Relaxed structures from a DFT study of these cases:
- tetrakis(dimethylamido)hafnium adsorbed on a full inhibitor layer of 3-hexyne (bound by hexyne → C6H9* + ½ H2; 2.7 per nm²) on bare Cu(111)
- the reaction Hf(NMe2)4 → C8H23HfN4* + H* (by C-H scission; Hf(NMe2)4 = tetrakis(dimethylamido)hafnium) at a full inhibitor layer of 3-hexyne (bound by hexyne → C6H9* + ½ H2; 2.7 per nm²) on bare Cu(111)
- the reaction Hf(NMe2)4 → Hf(NMe2)3* + NMe2* (Hf(NMe2)4 = tetrakis(dimethylamido)hafnium) at a full inhibitor layer of 3-hexyne (bound by hexyne → C6H9* + ½ H2; 2.7 per nm²) on bare Cu(111)
- tetrakis(dimethylamido)hafnium adsorbed on a full inhibitor layer of 3-hexyne (bound by hexyne → C6H9* + ½ H2; 2.7 per nm²), less one molecule per cell, on bare Cu(111)
- the reaction Hf(NMe2)4 → C8H23HfN4* + H* (by C-H scission; Hf(NMe2)4 = tetrakis(dimethylamido)hafnium) at a full inhibitor layer of 3-hexyne (bound by hexyne → C6H9* + ½ H2; 2.7 per nm²), less one molecule per cell, on bare Cu(111)
- the reaction Hf(NMe2)4 → Hf(NMe2)3* + NMe2* (Hf(NMe2)4 = tetrakis(dimethylamido)hafnium) at a full inhibitor layer of 3-hexyne (bound by hexyne → C6H9* + ½ H2; 2.7 per nm²), less one molecule per cell, on bare Cu(111)

They can include metastable forms and reference structures, such as a clean host or a free molecule. Learned potentials proposed many of the starting structures, and made any amorphous part.

A slab (C32Cu108H60HfN4, net moment 0.6 μB), relaxed in r2SCAN+rVV10 with the first 54 atoms held:
205
Lattice="13.0813 0 0 -6.5407 11.3288 0 0 0 30" pbc="T T F"
Cu 2.907 0 6
Cu 7.267 0 6
Cu 11.628 0 6
Cu 0.727 1.259 6
Cu 5.087 1.259 6
Cu 9.448 1.259 6
Cu -1.454 2.518 6
Cu 2.907 2.518 6
Cu 7.267 2.518 6
Cu 0.727 3.776 6
Cu 5.087 3.776 6
Cu 9.448 3.776 6
Cu -1.454 5.035 6
Cu 2.907 5.035 6
Cu 7.267 5.035 6
Cu -3.634 6.294 6
Cu 0.727 6.294 6
Cu 5.087 6.294 6
Cu -1.454 7.553 6
Cu 2.907 7.553 6
Cu 7.267 7.553 6
Cu -3.634 8.811 6
Cu 0.727 8.811 6
Cu 5.087 8.811 6
Cu -5.814 10.07 6
Cu -1.453 10.07 6
Cu 2.907 10.07 6
Cu 1.454 0 8.056
Cu 5.814 0 8.056
Cu 10.174 0 8.056
Cu -0.727 1.259 8.056
Cu 3.634 1.259 8.056
Cu 7.994 1.259 8.056
Cu 1.454 2.518 8.056
Cu 5.814 2.518 8.056
Cu 10.174 2.518 8.056
Cu -0.727 3.776 8.056
Cu 3.634 3.776 8.056
Cu 7.994 3.776 8.056
Cu -2.907 5.035 8.056
Cu 1.454 5.035 8.056
Cu 5.814 5.035 8.056
Cu -0.727 6.294 8.056
Cu 3.634 6.294 8.056
Cu 7.994 6.294 8.056
Cu -2.907 7.553 8.056
Cu 1.454 7.553 8.056
Cu 5.814 7.553 8.056
Cu -5.087 8.811 8.056
Cu -0.727 8.811 8.056
Cu 3.634 8.811 8.056
Cu -2.907 10.07 8.056
Cu 1.454 10.07 8.056
Cu 5.814 10.07 8.056
Cu 2.154 1.223 10.133
Cu 6.537 1.246 10.122
Cu 10.895 1.228 10.119
Cu 0 2.509 10.092
Cu 4.367 2.499 10.064
Cu 8.743 2.489 10.104
Cu -2.167 3.763 10.113
Cu 2.168 3.752 10.068
Cu 6.542 3.795 10.094
Cu -0.01 5.021 10.138
Cu 4.325 5.038 10.112
Cu 8.693 5.033 10.091
Cu -2.178 6.263 10.093
Cu 2.161 6.273 10.072
Cu 6.526 6.31 10.118
Cu 0.002 7.524 10.097
Cu 4.364 7.538 10.105
Cu 8.706 7.538 10.084
Cu -2.19 8.817 10.11
Cu 2.172 8.818 10.058
Cu 6.532 8.778 10.135
Cu -4.339 10.077 10.086
Cu -0.014 10.092 10.116
Cu 4.387 10.051 10.147
Cu -2.165 11.315 10.099
Cu 6.533 11.288 10.102
Cu 8.697 0.015 10.163
Cu 2.865 7.557 12.046
Cu 5.078 1.356 12.141
Cu 2.911 2.51 12.073
Cu -1.449 2.559 12.121
Cu 7.28 2.565 12.081
Cu 5.067 3.764 12.077
Cu 9.421 3.815 12.075
Cu -3.584 6.264 12.105
Cu -1.451 7.541 12.084
Cu -3.615 8.775 12.141
Cu 0.731 8.81 12.07
Cu -5.737 10.042 12.119
Cu 2.904 10.031 12.081
Cu 2.991 0.011 12.193
Cu 0.701 1.19 12.173
Cu 0.762 3.669 12.155
Cu 2.828 5.018 12.162
Cu 7.24 5.087 12.187
Cu 4.985 6.202 12.183
Cu 0.739 6.382 12.215
Cu 5.073 8.748 12.247
Cu -1.468 9.961 12.238
Cu 5.123 11.205 12.226
Cu 7.269 0.006 12.293
Cu 9.456 1.245 12.279
Cu -1.447 5.041 12.251
Cu 7.375 7.523 12.269
H -4.995 8.882 13.12
C 4.459 0.194 13.681
C -0.706 1.298 13.692
C 11.028 1.345 13.716
C 0.082 4.862 13.709
C 1.424 5.014 13.672
C 6.439 6.309 13.739
C 5.544 7.316 13.791
C -0.794 11.095 13.764
C 9.795 1.357 14.366
C -1.147 4.836 14.35
H 3.84 8.383 14.424
C 4.926 8.399 14.378
C 0.418 11.127 14.435
H 9.466 3.494 14.505
H -1.572 3.855 14.537
H 0.716 8.994 14.511
H 2.66 0.831 14.647
H 6.671 4.429 14.732
H 9.478 0.404 14.781
H 0.885 2.127 14.838
H 3.287 4.903 14.752
H -1.268 6.916 14.833
H 2.189 9.916 14.8
C 3.674 0.552 14.933
H 7.228 0.741 14.905
H -3.598 8.748 14.867
C 0.113 1.362 14.977
H 4.428 2.576 15.034
C 9.207 2.57 15.033
C 2.22 5.013 14.97
C 6.797 5.49 14.971
C 1.108 9.906 14.975
H 0.654 0.414 15.064
H 8.115 2.523 15.064
H 7.875 5.62 15.14
H -2.761 6.03 15.125
H 2.218 7.166 15.134
H 6.667 9.469 15.053
C -1.671 5.964 15.185
C 5.613 9.354 15.31
H 5.143 10.338 15.262
H -1.506 9.094 15.409
H 1.923 4.143 15.569
H -2.96 11.003 15.581
C 4.318 1.709 15.693
C 1.981 6.299 15.756
C -3.842 8.475 15.89
H 4.935 5.783 16.041
H 5.31 1.439 16.064
H 9.567 2.65 16.069
H 0.935 6.383 16.054
H 8.239 8.128 16.123
H 0.96 9.83 16.062
H -1.4 5.842 16.246
C 6.01 5.834 16.229
C -0.65 1.637 16.268
H -1.113 2.626 16.255
H 11.644 0.901 16.441
H 5.545 9.002 16.35
H 3.7 2.001 16.547
C -1.6 8.999 16.494
H 6.234 6.846 16.577
H 2.605 6.336 16.653
H -0.815 8.324 16.842
N -2.92 8.493 16.857
H -1.423 9.985 16.937
H 6.246 5.136 17.037
H 0.038 1.602 17.117
H 9.784 4.6 17.23
H 8.539 5.827 17.46
C 9.196 5.126 17.994
H 6.891 9.934 18.182
H 8.545 4.391 18.489
H -4.53 10.247 18.686
H 5.848 7.746 18.794
Hf -3.315 7.824 18.829
H -1.452 4.436 18.912
N -3.039 5.829 18.942
C -5.46 9.74 18.98
H -0.56 7.61 19.161
N 7.846 8.316 19.172
C 6.644 7.604 19.538
H -0.041 9.26 19.529
C -2.12 4.948 19.621
H 6.846 6.534 19.616
C -0.66 8.426 19.89
H -5.821 10.227 19.898
N -2.051 8.811 20.049
H 10.429 4.17 20.185
H -1.503 5.508 20.327
H 6.253 7.948 20.506
H -1.68 10.778 20.728
H -0.226 8.067 20.833
C -2.227 9.869 21.017
H -3.283 10.126 21.112
H -1.862 9.57 22.009

A slab (C24Cu108H36), relaxed in r2SCAN+rVV10 with the first 54 atoms held:
168
Lattice="13.0813 0 0 -6.5407 11.3288 0 0 0 25" pbc="T T F"
Cu 2.907 0 6
Cu 7.267 0 6
Cu 11.628 0 6
Cu 0.727 1.259 6
Cu 5.087 1.259 6
Cu 9.448 1.259 6
Cu -1.454 2.518 6
Cu 2.907 2.518 6
Cu 7.267 2.518 6
Cu 0.727 3.776 6
Cu 5.087 3.776 6
Cu 9.448 3.776 6
Cu -1.454 5.035 6
Cu 2.907 5.035 6
Cu 7.267 5.035 6
Cu -3.634 6.294 6
Cu 0.727 6.294 6
Cu 5.087 6.294 6
Cu -1.454 7.553 6
Cu 2.907 7.553 6
Cu 7.267 7.553 6
Cu -3.634 8.811 6
Cu 0.727 8.811 6
Cu 5.087 8.811 6
Cu -5.814 10.07 6
Cu -1.453 10.07 6
Cu 2.907 10.07 6
Cu 1.454 0 8.056
Cu 5.814 0 8.056
Cu 10.174 0 8.056
Cu -0.727 1.259 8.056
Cu 3.634 1.259 8.056
Cu 7.994 1.259 8.056
Cu 1.454 2.518 8.056
Cu 5.814 2.518 8.056
Cu 10.174 2.518 8.056
Cu -0.727 3.776 8.056
Cu 3.634 3.776 8.056
Cu 7.994 3.776 8.056
Cu -2.907 5.035 8.056
Cu 1.454 5.035 8.056
Cu 5.814 5.035 8.056
Cu -0.727 6.294 8.056
Cu 3.634 6.294 8.056
Cu 7.994 6.294 8.056
Cu -2.907 7.553 8.056
Cu 1.454 7.553 8.056
Cu 5.814 7.553 8.056
Cu -5.087 8.811 8.056
Cu -0.727 8.811 8.056
Cu 3.634 8.811 8.056
Cu -2.907 10.07 8.056
Cu 1.454 10.07 8.056
Cu 5.814 10.07 8.056
Cu 8.734 0.002 10.085
Cu 2.135 1.237 10.127
Cu 10.897 1.242 10.128
Cu 6.523 1.264 10.096
Cu -0.003 2.52 10.119
Cu 4.352 2.493 10.086
Cu 8.751 2.491 10.103
Cu 2.176 3.721 10.113
Cu -2.159 3.778 10.139
Cu 6.542 3.785 10.096
Cu -0.009 5.021 10.141
Cu 4.319 5.021 10.128
Cu 8.697 5.031 10.092
Cu -2.181 6.277 10.09
Cu 2.167 6.271 10.08
Cu 6.51 6.286 10.1
Cu 0.002 7.537 10.091
Cu 4.366 7.529 10.114
Cu 8.709 7.539 10.079
Cu -2.177 8.834 10.082
Cu 2.17 8.805 10.062
Cu 6.529 8.765 10.105
Cu -4.356 10.08 10.098
Cu -0.028 10.083 10.092
Cu -2.197 11.326 10.141
Cu 6.517 11.309 10.088
Cu 4.384 10.044 10.153
Cu 7.3 0.021 12.075
Cu 7.311 2.563 12.084
Cu 5.071 3.748 12.084
Cu 9.429 3.825 12.087
Cu -3.61 6.294 12.108
Cu -1.463 7.616 12.06
Cu 2.88 7.554 12.067
Cu -3.639 8.792 12.08
Cu 0.727 8.861 12.091
Cu 2.878 10.019 12.083
Cu 7.267 10.014 12.063
Cu 0.6 1.217 12.192
Cu 9.434 1.233 12.236
Cu 5.216 1.312 12.2
Cu 2.939 2.402 12.191
Cu -1.471 2.587 12.173
Cu 0.771 3.684 12.196
Cu 2.806 4.969 12.181
Cu 7.229 5.063 12.185
Cu 4.95 6.181 12.225
Cu 0.735 6.42 12.153
Cu 7.365 7.52 12.178
Cu 5.094 8.737 12.241
Cu -1.47 10.063 12.241
Cu 5.079 11.202 12.228
Cu -3.775 11.292 12.217
Cu -1.47 5.086 12.26
C 4.578 0.12 13.695
C 3.685 1.156 13.67
C 12.201 1.348 13.738
C 1.296 5.034 13.687
C -0.008 5.411 13.725
C 6.548 6.294 13.674
C 5.661 7.333 13.711
C 10.884 1.092 13.79
C 9.623 0.966 14.347
C -1.208 5.579 14.379
H -1.646 6.575 14.363
C 5.309 8.48 14.398
C -1.5 10.357 14.403
H -0.427 10.237 14.535
H 2.739 11.276 14.524
H 4.26 8.684 14.596
H 9.144 3.033 14.719
H 3.177 4.927 14.744
H 2.413 7.337 14.721
H 7.223 4.575 14.775
H 0.825 0.801 14.907
H 2.644 2.626 14.852
H 5.104 3.199 14.865
C 2.138 5.209 14.948
H -3.429 9.583 14.944
C -0.034 1.474 14.998
C 3.411 1.864 14.99
H 0.401 2.48 14.984
C 7.026 5.635 14.963
H 7.332 8.856 14.996
H 6.32 10.297 14.953
H 7.832 1.905 15.063
C 8.914 2.045 15.12
H -1.628 3.603 15.105
H 8.007 6.078 15.186
C 6.329 9.237 15.199
C -2.398 9.558 15.305
C -1.727 4.638 15.425
H -2.08 8.515 15.362
C 2.089 6.631 15.494
C 4.666 2.493 15.581
H -2.782 4.831 15.625
H 3.004 1.124 15.693
H 1.764 4.508 15.707
H 5.418 1.731 15.797
H 1.073 6.906 15.784
H 5.092 5.425 15.913
H 9.208 2.024 16.179
C 6.092 5.787 16.158
H 11.812 0.276 16.334
C 12.321 1.24 16.318
H 6.129 9.145 16.274
H -2.381 9.965 16.325
H -1.176 4.758 16.368
H 2.745 6.741 16.361
H 11.571 2.009 16.502
H 4.441 3.031 16.504
H 6.001 6.828 16.468
H 6.464 5.209 17.006
H -0.047 1.261 17.146

A slab (C32Cu108H60HfN4), relaxed in r2SCAN+rVV10 with the first 54 atoms held:
205
Lattice="13.0813 0 0 -6.5407 11.3288 0 0 0 30" pbc="T T F"
Cu 2.907 0 6
Cu 7.267 0 6
Cu 11.628 0 6
Cu 0.727 1.259 6
Cu 5.087 1.259 6
Cu 9.448 1.259 6
Cu -1.454 2.518 6
Cu 2.907 2.518 6
Cu 7.267 2.518 6
Cu 0.727 3.776 6
Cu 5.087 3.776 6
Cu 9.448 3.776 6
Cu -1.454 5.035 6
Cu 2.907 5.035 6
Cu 7.267 5.035 6
Cu -3.634 6.294 6
Cu 0.727 6.294 6
Cu 5.087 6.294 6
Cu -1.454 7.553 6
Cu 2.907 7.553 6
Cu 7.267 7.553 6
Cu -3.634 8.811 6
Cu 0.727 8.811 6
Cu 5.087 8.811 6
Cu -5.814 10.07 6
Cu -1.453 10.07 6
Cu 2.907 10.07 6
Cu 1.454 0 8.056
Cu 5.814 0 8.056
Cu 10.174 0 8.056
Cu -0.727 1.259 8.056
Cu 3.634 1.259 8.056
Cu 7.994 1.259 8.056
Cu 1.454 2.518 8.056
Cu 5.814 2.518 8.056
Cu 10.174 2.518 8.056
Cu -0.727 3.776 8.056
Cu 3.634 3.776 8.056
Cu 7.994 3.776 8.056
Cu -2.907 5.035 8.056
Cu 1.454 5.035 8.056
Cu 5.814 5.035 8.056
Cu -0.727 6.294 8.056
Cu 3.634 6.294 8.056
Cu 7.994 6.294 8.056
Cu -2.907 7.553 8.056
Cu 1.454 7.553 8.056
Cu 5.814 7.553 8.056
Cu -5.087 8.811 8.056
Cu -0.727 8.811 8.056
Cu 3.634 8.811 8.056
Cu -2.907 10.07 8.056
Cu 1.454 10.07 8.056
Cu 5.814 10.07 8.056
Cu 8.705 0.006 10.113
Cu 2.143 1.233 10.102
Cu 6.523 1.248 10.109
Cu 10.896 1.244 10.121
Cu -0.016 2.513 10.106
Cu 4.365 2.478 10.088
Cu 8.728 2.485 10.114
Cu -2.167 3.775 10.124
Cu 2.167 3.751 10.069
Cu 6.547 3.788 10.098
Cu 0.007 5.016 10.1
Cu 4.333 5.02 10.127
Cu 8.701 5.04 10.082
Cu -2.168 6.284 10.084
Cu 2.155 6.267 10.081
Cu 6.524 6.299 10.094
Cu 0.01 7.529 10.1
Cu 4.361 7.525 10.11
Cu -4.345 7.578 10.121
Cu -2.173 8.835 10.117
Cu 2.161 8.809 10.069
Cu 6.528 8.774 10.119
Cu 4.382 10.048 10.133
Cu -4.34 10.052 10.092
Cu -0.033 10.069 10.096
Cu 6.522 11.307 10.075
Cu -2.154 11.307 10.156
Cu -5.771 10.045 12.05
Cu 2.906 0.034 12.091
Cu 2.883 2.496 12.072
Cu 7.253 2.526 12.1
Cu 5.074 3.736 12.086
Cu 9.42 3.809 12.071
Cu -3.579 6.268 12.073
Cu 2.843 7.54 12.058
Cu -1.429 7.576 12.056
Cu 0.681 8.854 12.108
Cu 2.914 10.008 12.059
Cu 0.691 11.282 12.109
Cu 0.66 1.213 12.176
Cu 9.45 1.209 12.227
Cu -1.48 2.606 12.191
Cu 0.754 3.686 12.162
Cu 2.804 5.011 12.159
Cu -1.393 5.078 12.215
Cu 7.252 5.073 12.179
Cu 4.997 6.18 12.202
Cu 7.384 7.551 12.175
Cu 5.068 8.729 12.234
Cu -3.566 8.833 12.217
Cu 5.119 11.206 12.196
Cu 5.076 1.279 12.256
Cu 0.716 6.399 12.264
Cu -1.394 10.127 12.955
C 1.357 5.013 13.617
C 10.975 1.314 13.734
C 12.322 1.303 13.692
C 6.62 6.369 13.696
C 5.703 7.359 13.736
C -0.071 5.031 13.799
H 7.534 0.092 13.903
N -2.87 9.155 14.016
C 4.976 1.052 14.191
H -1.745 7.366 14.235
C 0.221 10.69 14.248
H 3.281 2.406 14.322
C 5.006 8.392 14.34
C 9.749 1.112 14.351
H -4.073 10.851 14.38
H 9.04 3.14 14.494
H 3.311 4.923 14.518
H -2.714 5.161 14.542
H 3.947 8.219 14.511
H 1.793 9.233 14.457
H 9.574 0.097 14.712
H 5.222 3.824 14.713
H 7.195 4.646 14.839
C 2.268 5.04 14.829
C -2.389 8.039 14.814
H 6.632 9.707 14.817
C 5.696 0.122 14.902
H 0.717 2.282 14.861
C -3.673 9.971 14.897
H 0.739 0.547 15.009
C 0.065 1.408 14.972
H 7.852 1.919 14.99
C 4.088 2.007 14.955
C 8.914 2.178 14.997
C -0.653 4.83 15.027
C 7.186 5.733 14.958
H 8.244 6.019 14.993
H 2.344 7.177 15.015
C 0.939 9.614 15.029
H 5.033 10.374 15.138
H -3.23 7.448 15.202
C 5.632 9.465 15.176
H 0.306 8.759 15.267
H -4.505 9.394 15.33
C -2.08 4.941 15.407
C 4.895 3.167 15.526
H 2.046 4.165 15.46
C 2.157 6.315 15.656
H -1.81 8.402 15.677
H -3.067 10.34 15.749
H 3.585 1.484 15.775
H 0.005 4.53 15.848
H 10.632 4.024 15.874
H 9.214 2.303 16.047
H 5.801 2.802 16.018
H 1.352 10.014 15.971
H 1.161 6.437 16.078
H 4.32 3.755 16.245
H -2.23 5.731 16.156
H 5.419 5.959 16.198
H 5.704 9.156 16.229
C -0.722 1.516 16.272
H 11.701 2.383 16.257
C 6.497 6.122 16.258
H 11.745 0.634 16.455
H 2.887 6.321 16.471
H 6.663 7.175 16.491
H 2.259 0.536 16.914
H -0.038 1.629 17.117
H 6.886 5.526 17.087
Hf -1.032 11.266 17.198
H -0.422 7.419 17.373
H 0.825 8.647 17.605
H 9.316 0.657 17.661
H 7.927 2.774 17.788
H -2.741 7.937 17.807
N -1.158 9.339 17.847
N 7.217 0.781 17.918
C 2.527 0.952 17.887
H 2.221 2.011 17.89
C -0.148 8.309 17.962
H 1.965 10.444 17.971
C 8.497 0.178 18.22
N 3.935 0.796 18.167
H 6.211 2.619 18.178
C 7.193 2.17 18.341
H -3.21 9.577 18.286
C -2.42 8.83 18.365
H 1.914 0.437 18.643
H -0.031 7.984 19.006
H 8.738 0.267 19.29
H 7.429 2.266 19.412
H -2.329 8.539 19.422
C 4.219 1.166 19.547
H 4.016 2.231 19.736
H 5.266 0.977 19.799
H 3.603 0.582 20.246

A slab (C32Cu108H60HfN4), relaxed in r2SCAN+rVV10 with the first 54 atoms held:
205
Lattice="13.0813 0 0 -6.5407 11.3288 0 0 0 30" pbc="T T F"
Cu 2.907 0 6
Cu 7.267 0 6
Cu 11.628 0 6
Cu 0.727 1.259 6
Cu 5.087 1.259 6
Cu 9.448 1.259 6
Cu -1.454 2.518 6
Cu 2.907 2.518 6
Cu 7.267 2.518 6
Cu 0.727 3.776 6
Cu 5.087 3.776 6
Cu 9.448 3.776 6
Cu -1.454 5.035 6
Cu 2.907 5.035 6
Cu 7.267 5.035 6
Cu -3.634 6.294 6
Cu 0.727 6.294 6
Cu 5.087 6.294 6
Cu -1.454 7.553 6
Cu 2.907 7.553 6
Cu 7.267 7.553 6
Cu -3.634 8.811 6
Cu 0.727 8.811 6
Cu 5.087 8.811 6
Cu -5.814 10.07 6
Cu -1.453 10.07 6
Cu 2.907 10.07 6
Cu 1.454 0 8.056
Cu 5.814 0 8.056
Cu 10.174 0 8.056
Cu -0.727 1.259 8.056
Cu 3.634 1.259 8.056
Cu 7.994 1.259 8.056
Cu 1.454 2.518 8.056
Cu 5.814 2.518 8.056
Cu 10.174 2.518 8.056
Cu -0.727 3.776 8.056
Cu 3.634 3.776 8.056
Cu 7.994 3.776 8.056
Cu -2.907 5.035 8.056
Cu 1.454 5.035 8.056
Cu 5.814 5.035 8.056
Cu -0.727 6.294 8.056
Cu 3.634 6.294 8.056
Cu 7.994 6.294 8.056
Cu -2.907 7.553 8.056
Cu 1.454 7.553 8.056
Cu 5.814 7.553 8.056
Cu -5.087 8.811 8.056
Cu -0.727 8.811 8.056
Cu 3.634 8.811 8.056
Cu -2.907 10.07 8.056
Cu 1.454 10.07 8.056
Cu 5.814 10.07 8.056
Cu 8.713 0.006 10.093
Cu 2.139 1.217 10.13
Cu 10.897 1.239 10.116
Cu 6.519 1.255 10.111
Cu -0.01 2.517 10.112
Cu 4.361 2.473 10.087
Cu 8.734 2.492 10.104
Cu 2.163 3.743 10.054
Cu -2.161 3.777 10.14
Cu 6.548 3.792 10.097
Cu -0.009 5.02 10.132
Cu 4.339 5.01 10.097
Cu 8.699 5.037 10.079
Cu -2.168 6.286 10.077
Cu 2.175 6.272 10.063
Cu 6.549 6.312 10.13
Cu 0.012 7.535 10.085
Cu 4.374 7.52 10.082
Cu 8.707 7.562 10.136
Cu -2.194 8.844 10.139
Cu 2.162 8.814 10.058
Cu 4.392 10.038 10.137
Cu -4.348 10.062 10.092
Cu -0.035 10.079 10.095
Cu -2.166 11.31 10.143
Cu 6.518 11.315 10.073
Cu 6.53 8.755 10.172
Cu -1.44 7.585 12.049
Cu 2.886 7.569 12.016
Cu 2.917 10.03 12.048
Cu -5.801 10.078 12.028
Cu 7.287 0.007 12.102
Cu 2.887 2.482 12.063
Cu 7.257 2.529 12.095
Cu 5.073 3.698 12.076
Cu 9.42 3.812 12.08
Cu 2.844 4.979 12.113
Cu 5.019 6.145 12.129
Cu -3.575 6.238 12.053
Cu 0.709 8.869 12.101
Cu 2.951 0.004 12.169
Cu 0.658 1.226 12.202
Cu 9.444 1.228 12.201
Cu -1.472 2.593 12.175
Cu 0.752 3.701 12.168
Cu 7.255 5.069 12.185
Cu 0.771 6.411 12.152
Cu -3.585 8.831 12.191
Cu 5.104 11.208 12.211
Cu 5.093 1.258 12.27
Cu -1.427 5.098 12.284
Cu 5.06 8.711 12.272
Cu -1.413 10.063 12.449
Cu 7.408 7.538 12.453
C 10.91 1.252 13.713
C 12.26 1.309 13.72
C 1.452 4.998 13.65
C 0.141 5.279 13.74
C 6.37 6.288 13.767
C 5.426 7.236 13.82
N -4.439 8.453 13.916
C 4.583 0.451 14.018
H 0.679 11.128 14.013
H -5.707 10.137 14.087
C -0.011 10.266 14.147
C 9.65 1.128 14.296
H -3.356 6.708 14.346
H 3.452 7.733 14.251
C 4.478 8.109 14.31
H 1.594 8.813 14.284
H 2.82 1.705 14.355
C -1.063 5.507 14.377
H 9.061 3.199 14.458
H -1.333 6.554 14.482
H 9.388 0.124 14.626
H 3.376 5.208 14.587
H 4.701 3.206 14.688
C -5.02 9.523 14.69
C -1.276 10.757 14.678
H 6.493 4.397 14.75
C -3.672 7.639 14.825
C 3.695 1.312 14.895
H 7.808 2.047 14.913
H -1.718 3.544 14.937
C 2.354 4.928 14.869
C 0.718 9.142 14.857
H 0.78 0.752 15.039
C -0.059 1.454 15.034
C 8.883 2.241 14.955
H 0.407 2.448 15.011
C 6.75 5.438 14.972
H 0.079 8.269 15.006
H 5.433 9.917 15.025
H 2.411 3.868 15.129
H 7.841 5.446 15.052
H -4.25 10.196 15.098
H -2.754 8.173 15.151
C -1.707 4.554 15.339
C 4.685 9.191 15.335
C 4.498 2.476 15.478
H -2.74 4.846 15.54
H 7.485 9.127 15.543
H 3.748 9.726 15.494
H 3.275 0.709 15.718
H -4.247 7.391 15.734
H 1.775 6.786 15.827
H 1.089 9.456 15.844
H 5.453 2.119 15.862
H 9.169 2.348 16.012
C 1.904 5.73 16.078
H 5.028 5.869 16.221
C 12.202 1.299 16.311
H 11.362 1.991 16.335
H 3.963 2.977 16.291
H -1.173 4.531 16.3
C 6.118 5.87 16.288
H 4.998 8.768 16.299
H 11.8 0.29 16.414
H 0.954 5.357 16.463
H 6.434 6.881 16.56
H 7.386 0.254 16.792
H 2.641 5.66 16.882
H -0.465 6.783 16.871
H -2.15 7.291 16.933
Hf -1.773 10.3 16.95
H 6.41 5.193 17.095
H -0.256 1.505 17.184
H -5.557 10.823 17.19
H 2.203 0.771 17.316
H 7.066 1.92 17.278
C -1.198 7.338 17.467
C 6.987 0.873 17.605
N -0.773 8.705 17.69
N -3.636 10.155 17.77
C -4.677 11.16 17.757
N 5.618 0.518 17.913
H 1.272 8.214 17.918
H 8.082 8.548 17.989
H -1.327 6.801 18.419
H 7.646 0.751 18.478
H -3.349 8.214 18.549
C 0.459 8.731 18.451
C -4.116 8.984 18.483
H 5.055 2.437 18.586
H 0.776 9.755 18.646
H 1.523 0.054 18.78
C 5.054 1.388 18.921
H 4.027 1.099 19.147
H 0.336 8.226 19.42
H -4.416 9.244 19.508
H 5.632 1.344 19.855
